Relaxed structures: Pmc21 AlGaN2(010) [wurtzite (10-10)] on P42/ncm AuI(001)

6 cells of AlGaN2(010) on 5 of AuI(001), with [100] along [110]; the film is strained by −0.9% and −3.7% in the plane and +1.6% along its normal. The learned potential PET-MAD placed the film on the substrate, for up to three pairs of terminations. DFT then relaxed up to 6 Å on each side of the interface, with the rest of the substrate held and the rest of the film rigid, and the same atoms of each slab alone.

The interface (48 Al, 30 Au, 48 Ga, 30 I and 96 N atoms), relaxed in r2SCAN+rVV10:
252
Lattice="4.2777 4.2777 0 -12.8331 8.5554 0 0 0 56" pbc="T T F"
I 0 2.143 7.28
I -8.555 6.42 7.28
I -4.277 6.42 7.28
I 0 6.42 7.28
I -8.555 10.698 7.28
Au 1.066 1.072 9.445
Au -1.066 3.21 9.446
Au 3.212 3.21 9.446
Au -7.489 5.35 9.445
Au -3.212 5.35 9.445
Au 1.066 5.35 9.445
Au -9.621 7.488 9.446
Au -5.343 7.488 9.446
Au -1.066 7.488 9.446
Au -7.489 9.627 9.445
I -6.417 4.278 11.606
I -2.139 4.278 11.606
I 2.139 4.278 11.606
I -10.694 8.555 11.606
I -6.417 8.555 11.606
I 0 2.139 14.313
I -8.555 6.417 14.313
I -4.278 6.417 14.313
I 0 6.417 14.313
I -8.555 10.694 14.313
Au -1.069 1.069 16.459
Au -3.208 3.208 16.459
Au 1.069 3.208 16.459
Au -5.347 5.347 16.459
Au -1.069 5.347 16.459
Au -7.486 7.486 16.459
Au -3.208 7.486 16.459
Au -9.625 9.625 16.459
Au -5.347 9.625 16.459
Au -7.486 11.764 16.459
I -6.417 4.278 18.605
I -2.139 4.278 18.605
I 2.139 4.278 18.605
I -10.694 8.555 18.605
I -6.417 8.555 18.605
I -4.255 6.387 21.238
I 0.041 2.093 21.256
I -8.616 10.749 21.338
I -8.491 6.344 21.407
I -0.015 6.425 21.392
Au -1.049 3.179 23.374
Au -3.181 5.309 23.381
Au -5.305 7.427 23.402
Au -11.753 9.6 23.437
Au -7.499 9.627 23.424
Au 3.172 3.228 23.527
Au 1.065 5.34 23.531
Au -9.637 7.487 23.472
Au -7.417 5.258 23.551
Au -1.063 7.466 23.586
I -2.118 4.23 25.516
I -6.405 8.513 25.518
I -10.713 8.542 25.619
I 2.108 4.294 25.723
I -2.107 8.505 25.796
N -3.26 3.317 28.527
N -1.123 5.452 28.525
N -6.823 6.875 28.533
N -4.681 9.016 28.532
N -10.388 10.437 28.538
N -8.244 12.582 28.538
Ga -0.964 1.012 28.711
Ga 1.179 3.155 28.708
Ga -4.535 4.579 28.709
Ga -2.387 6.726 28.702
Ga -8.089 8.139 28.739
Ga -5.946 10.281 28.737
Al -1.794 3.987 29.363
Al -7.493 5.408 29.367
Al 0.347 6.122 29.351
Al -5.353 7.547 29.36
Al -11.062 8.978 29.376
Al -8.921 11.114 29.358
N -0.47 2.662 29.468
N 1.67 4.799 29.481
N -4.032 6.225 29.468
N -9.739 7.653 29.488
N -1.895 8.364 29.49
N -7.598 9.791 29.481
N -2.233 4.426 31.194
N -7.938 5.853 31.198
N -0.093 6.564 31.191
N -5.798 7.991 31.194
N -11.504 9.419 31.201
N -9.362 11.556 31.194
Al 0.01 2.182 31.275
Al 2.15 4.319 31.277
Al -3.552 5.744 31.273
Al -9.257 7.171 31.287
Al -1.412 7.881 31.28
Al -7.117 9.31 31.284
N -1.479 1.533 32.169
Ga -2.855 2.907 32.173
N 0.659 3.671 32.17
Ga -0.714 5.048 32.173
N -5.043 5.097 32.169
Ga -6.417 6.472 32.174
N -2.906 7.234 32.17
Ga -4.279 8.61 32.175
N -8.61 8.663 32.172
Ga -9.984 10.041 32.175
N -6.472 10.802 32.172
Ga -7.848 12.177 32.175
Ga -1.065 1.117 34.016
N -3.255 3.312 34.034
Ga 1.074 3.256 34.016
Ga -4.63 4.682 34.016
N -1.116 5.451 34.034
Ga -2.491 6.821 34.016
N -6.819 6.877 34.034
Ga -8.195 8.247 34.016
N -4.681 9.016 34.034
N -10.384 10.442 34.034
Ga -6.056 10.386 34.016
N -8.245 12.581 34.034
N -0.45 2.636 35.008
Al -1.771 3.967 34.953
N 1.689 4.775 35.008
Al -7.475 5.393 34.953
Al 0.368 6.106 34.953
N -4.015 6.201 35.008
Al -5.336 7.532 34.953
N -9.718 7.627 35.008
N -1.876 8.34 35.008
Al -11.04 8.958 34.953
N -7.58 9.766 35.008
Al -8.901 11.097 34.953
N -2.232 4.421 36.714
N -7.936 5.846 36.714
N -0.094 6.559 36.714
N -5.797 7.985 36.714
N -11.501 9.411 36.714
N -9.362 11.55 36.714
Al 0.01 2.186 36.769
Al 2.149 4.324 36.769
Al -3.555 5.75 36.769
Al -9.258 7.176 36.769
Al -1.416 7.889 36.769
Al -7.119 9.315 36.769
N -1.472 1.531 37.688
Ga -2.847 2.901 37.706
N 0.666 3.67 37.688
Ga -0.709 5.04 37.706
N -5.037 5.096 37.688
Ga -6.412 6.466 37.706
N -2.898 7.234 37.688
Ga -4.273 8.605 37.706
N -8.602 8.66 37.688
Ga -9.977 10.031 37.706
N -6.463 10.799 37.688
Ga -7.838 12.17 37.706
Ga -1.065 1.117 39.539
Ga 1.074 3.256 39.539
Ga -4.63 4.682 39.539
Ga -2.491 6.821 39.539
Ga -8.195 8.247 39.539
Ga -6.056 10.386 39.539
N -3.255 3.312 39.557
N -1.116 5.451 39.557
N -6.819 6.877 39.557
N -4.681 9.016 39.557
N -10.384 10.442 39.557
N -8.245 12.581 39.557
N -0.45 2.636 40.531
Al -1.771 3.967 40.477
N 1.689 4.775 40.531
Al -7.475 5.393 40.477
Al 0.368 6.106 40.477
N -4.015 6.201 40.531
Al -5.336 7.532 40.477
N -9.718 7.627 40.531
N -1.876 8.34 40.531
Al -11.04 8.958 40.477
N -7.58 9.766 40.531
Al -8.901 11.097 40.477
N -2.232 4.421 42.237
N -7.936 5.846 42.237
N -0.094 6.559 42.237
N -5.797 7.985 42.237
N -11.501 9.411 42.237
N -9.362 11.55 42.237
Al 0.01 2.186 42.292
Al 2.149 4.324 42.292
Al -3.555 5.75 42.292
Al -9.258 7.176 42.292
Al -1.416 7.889 42.292
Al -7.119 9.315 42.292
N -1.472 1.531 43.211
Ga -2.847 2.901 43.23
N 0.666 3.67 43.211
Ga -0.709 5.04 43.23
N -5.037 5.096 43.211
Ga -6.412 6.466 43.23
N -2.898 7.234 43.211
Ga -4.273 8.605 43.23
N -8.602 8.66 43.211
Ga -9.977 10.031 43.23
N -6.463 10.799 43.211
Ga -7.838 12.17 43.23
Ga -1.074 1.129 45.071
N -3.264 3.315 45.072
Ga 1.065 3.268 45.071
Ga -4.639 4.694 45.071
N -1.125 5.454 45.072
Ga -2.5 6.833 45.071
N -6.829 6.88 45.072
Ga -8.204 8.258 45.071
N -4.69 9.019 45.072
N -10.394 10.445 45.072
Ga -6.065 10.397 45.071
N -8.255 12.584 45.072
Al -1.768 3.96 45.951
Al -7.471 5.385 45.951
Al 0.371 6.098 45.951
Al -5.332 7.524 45.951
Al -11.036 8.95 45.951
Al -8.897 11.089 45.951
N -0.449 2.643 46.057
N 1.689 4.782 46.057
N -4.014 6.208 46.057
N -9.718 7.634 46.057
N -1.875 8.347 46.057
N -7.579 9.773 46.057
N -2.244 4.436 47.755
N -7.947 5.862 47.755
N -0.105 6.575 47.755
N -5.808 8.001 47.755
N -11.512 9.427 47.755
N -9.373 11.565 47.755
Al 0.003 2.192 47.89
Al 2.141 4.33 47.89
Al -3.562 5.756 47.89
Al -9.266 7.182 47.89
Al -1.423 7.895 47.89
Al -7.127 9.321 47.89
Ga -2.72 2.773 48.478
Ga -0.581 4.912 48.478
Ga -6.285 6.337 48.478
Ga -4.146 8.476 48.478
Ga -9.85 9.902 48.478
Ga -7.711 12.041 48.478
N -1.462 1.515 48.723
N 0.677 3.654 48.723
N -5.026 5.08 48.723
N -2.887 7.219 48.723
N -8.591 8.645 48.723
N -6.452 10.783 48.723

The strained slab of Pmc21 AlGaN2(010) [wurtzite (10-10)] alone (48 Al, 48 Ga and 96 N atoms), relaxed in r2SCAN+rVV10:
192
Lattice="4.2777 4.2777 0 -12.8331 8.5554 0 0 0 33.6" pbc="T T F"
N -3.26 3.314 6.696
N -1.121 5.453 6.696
N -6.825 6.879 6.696
N -4.686 9.018 6.696
N -10.39 10.444 6.696
N -8.251 12.583 6.696
Ga -0.954 1.008 6.928
Ga 1.184 3.147 6.928
Ga -4.519 4.573 6.928
Ga -2.38 6.712 6.928
Ga -8.084 8.138 6.928
Ga -5.945 10.277 6.928
Al -1.794 3.987 7.526
Al -7.497 5.413 7.526
Al 0.345 6.126 7.526
Al -5.358 7.552 7.526
Al -11.062 8.977 7.526
Al -8.923 11.116 7.526
N -0.473 2.666 7.664
N 1.666 4.804 7.664
N -4.038 6.23 7.664
N -9.741 7.656 7.664
N -1.899 8.369 7.664
N -7.602 9.795 7.664
N -2.239 4.433 9.367
N -7.943 5.859 9.367
N -0.1 6.572 9.367
N -5.804 7.997 9.367
N -11.508 9.423 9.367
N -9.369 11.562 9.367
Al 0.006 2.186 9.465
Al 2.145 4.325 9.465
Al -3.559 5.751 9.465
Al -9.262 7.177 9.465
Al -1.42 7.89 9.465
Al -7.123 9.316 9.465
Ga -2.862 2.916 10.349
Ga -0.723 5.055 10.349
Ga -6.426 6.481 10.349
Ga -4.288 8.62 10.349
Ga -9.991 10.046 10.349
Ga -7.852 12.185 10.349
N -1.487 1.541 10.351
N 0.652 3.679 10.351
N -5.052 5.105 10.351
N -2.913 7.244 10.351
N -8.617 8.67 10.351
N -6.478 10.809 10.351
Ga -1.072 1.125 12.193
N -3.261 3.32 12.211
Ga 1.067 3.264 12.193
Ga -4.636 4.69 12.193
N -1.122 5.459 12.211
Ga -2.498 6.829 12.193
N -6.826 6.885 12.211
Ga -8.201 8.255 12.193
N -4.687 9.024 12.211
N -10.391 10.45 12.211
Ga -6.062 10.393 12.193
N -8.252 12.588 12.211
Al -1.778 3.975 13.131
Al -7.481 5.401 13.131
Al 0.361 6.114 13.131
Al -5.343 7.54 13.131
Al -11.046 8.965 13.131
Al -8.907 11.104 13.131
N -0.457 2.644 13.185
N 1.682 4.783 13.185
N -4.021 6.209 13.185
N -9.725 7.635 13.185
N -1.882 8.348 13.185
N -7.586 9.774 13.185
Al 0.004 2.193 14.946
Al 2.143 4.332 14.946
N -2.239 4.428 14.891
Al -3.561 5.758 14.946
N -7.943 5.854 14.891
N -0.1 6.567 14.891
Al -9.265 7.184 14.946
Al -1.422 7.897 14.946
N -5.804 7.993 14.891
Al -7.126 9.323 14.946
N -11.508 9.419 14.891
N -9.369 11.558 14.891
N -1.479 1.538 15.866
Ga -2.854 2.909 15.884
N 0.66 3.677 15.866
Ga -0.715 5.048 15.884
N -5.044 5.103 15.866
Ga -6.419 6.474 15.884
N -2.905 7.242 15.866
Ga -4.28 8.613 15.884
N -8.609 8.668 15.866
Ga -9.983 10.039 15.884
N -6.47 10.807 15.866
Ga -7.845 12.177 15.884
Ga -1.072 1.125 17.716
N -3.261 3.32 17.735
Ga 1.067 3.264 17.716
Ga -4.636 4.69 17.716
N -1.122 5.459 17.735
Ga -2.498 6.829 17.716
N -6.826 6.885 17.735
Ga -8.201 8.255 17.716
N -4.687 9.024 17.735
N -10.391 10.45 17.735
Ga -6.062 10.393 17.716
N -8.252 12.588 17.735
N -0.457 2.644 18.708
Al -1.778 3.975 18.654
N 1.682 4.783 18.708
Al -7.481 5.401 18.654
Al 0.361 6.114 18.654
N -4.021 6.209 18.708
Al -5.343 7.54 18.654
N -9.725 7.635 18.708
N -1.882 8.348 18.708
Al -11.046 8.965 18.654
N -7.586 9.774 18.708
Al -8.907 11.104 18.654
N -2.239 4.428 20.414
N -7.943 5.854 20.414
N -0.1 6.567 20.414
N -5.804 7.993 20.414
N -11.508 9.419 20.414
N -9.369 11.558 20.414
Al 0.004 2.193 20.469
Al 2.143 4.332 20.469
Al -3.561 5.758 20.469
Al -9.265 7.184 20.469
Al -1.422 7.897 20.469
Al -7.126 9.323 20.469
N -1.479 1.538 21.389
Ga -2.854 2.909 21.407
N 0.66 3.677 21.389
Ga -0.715 5.048 21.407
N -5.044 5.103 21.389
Ga -6.419 6.474 21.407
N -2.905 7.242 21.389
Ga -4.28 8.613 21.407
N -8.609 8.668 21.389
Ga -9.983 10.039 21.407
N -6.47 10.807 21.389
Ga -7.845 12.177 21.407
Ga -1.081 1.137 23.248
N -3.271 3.323 23.25
Ga 1.058 3.275 23.248
Ga -4.645 4.701 23.248
N -1.132 5.462 23.25
Ga -2.506 6.84 23.248
N -6.836 6.888 23.25
Ga -8.21 8.266 23.248
N -4.697 9.027 23.25
Ga -6.071 10.405 23.248
N -10.4 10.452 23.25
N -8.261 12.591 23.25
Al -1.774 3.967 24.128
Al -7.478 5.393 24.128
Al 0.364 6.106 24.128
Al -5.339 7.532 24.128
Al -11.043 8.958 24.128
Al -8.904 11.097 24.128
N -0.456 2.651 24.235
N 1.683 4.79 24.235
N -4.021 6.216 24.235
N -9.724 7.642 24.235
N -1.882 8.355 24.235
N -7.585 9.78 24.235
N -2.25 4.444 25.933
N -7.954 5.87 25.933
N -0.111 6.582 25.933
N -5.815 8.008 25.933
N -11.519 9.434 25.933
N -9.38 11.573 25.933
Al -0.004 2.199 26.067
Al 2.135 4.338 26.067
Al -3.569 5.764 26.067
Al -9.272 7.19 26.067
Al -1.43 7.903 26.067
Al -7.134 9.329 26.067
Ga -2.727 2.78 26.656
Ga -0.588 4.919 26.656
Ga -6.292 6.345 26.656
Ga -4.153 8.484 26.656
Ga -9.856 9.91 26.656
Ga -7.718 12.049 26.656
N -1.468 1.523 26.9
N 0.671 3.662 26.9
N -5.033 5.088 26.9
N -2.894 7.226 26.9
N -8.598 8.652 26.9
N -6.459 10.791 26.9
